Relaxed surfaces of LaThSi3Ge (Imm2)

Miller indices refer to the conventional cell with roughly a = 4.2 Å, b = 4.2 Å, c = 14.4 Å. A slab's termination, or an adsorbate's site, needn't be the most stable one. Unless it was free, the lattice is the bulk crystal's, which may come from another functional.

A (001) slab (2 Ge, 2 La, 6 Si and 2 Th atoms), relaxed in RPBE with the first 7 atoms held:
12
Lattice="5.9843 0 0 -0.005 5.9843 0 0 0 23.0935" pbc="T T F"
Ge 0 0 6.784
La 2.992 0 8.02
La -0.002 2.992 7.99
Si 0 0 9.196
Si 2.99 2.992 9.196
Si 1.495 1.496 10.335
Si 4.484 4.488 10.335
Th 4.46 1.469 11.605
Th 1.52 4.515 11.605
Si 1.491 1.492 12.685
Si 4.488 4.492 12.685
Ge -0.002 2.992 14.001

A (001) slab with N added as an adsorbate (2 Ge, 2 La, 1 N, 6 Si and 2 Th atoms), relaxed in RPBE with the first 7 atoms held:
13
Lattice="5.9843 0 0 -0.005 5.9843 0 0 0 23.0935" pbc="T T F"
Ge -0.002 2.992 6.62
Si 1.5 1.483 7.917
Si 4.479 4.501 7.917
Th 4.487 1.496 9.066
Th 1.492 4.488 9.066
Si 1.495 1.496 10.258
Si 4.484 4.488 10.258
Si 2.871 3.107 11.397
Si 5.94 0.045 11.487
La 2.998 0.259 12.768
La 5.722 2.985 12.782
N 3.308 2.673 13.007
Ge 0.002 5.978 13.885

A (001) slab with N added as an adsorbate (2 Ge, 2 La, 1 N, 6 Si and 2 Th atoms), relaxed in RPBE with the first 7 atoms held:
13
Lattice="5.9843 0 0 -0.005 5.9843 0 0 0 23.0935" pbc="T T F"
Ge -0.002 2.992 6.62
Si 1.5 1.483 7.917
Si 4.479 4.501 7.917
Th 4.487 1.496 9.066
Th 1.492 4.488 9.066
Si 1.495 1.496 10.258
Si 4.484 4.488 10.258
Si 2.981 2.986 11.36
Si 5.964 5.978 11.485
La 5.706 2.972 12.798
La 2.96 5.717 12.786
N 3.298 3.313 13.033
Ge 0.002 0.007 13.886

A (001) slab with N added as an adsorbate (2 Ge, 2 La, 1 N, 6 Si and 2 Th atoms), relaxed in RPBE with the first 7 atoms held:
13
Lattice="5.9843 0 0 -0.005 5.9843 0 0 0 23.0935" pbc="T T F"
Ge 0 0 6.784
La 2.992 0 8.02
La -0.002 2.992 7.99
Si 0 0 9.196
Si 2.99 2.992 9.196
Si 1.495 1.496 10.335
Si 4.484 4.488 10.335
Th 4.317 1.346 11.769
Th 1.647 4.659 11.77
Si 1.298 1.692 12.691
Si 4.614 4.374 12.694
N 3.371 5.598 12.952
Ge 5.931 3.044 14.199
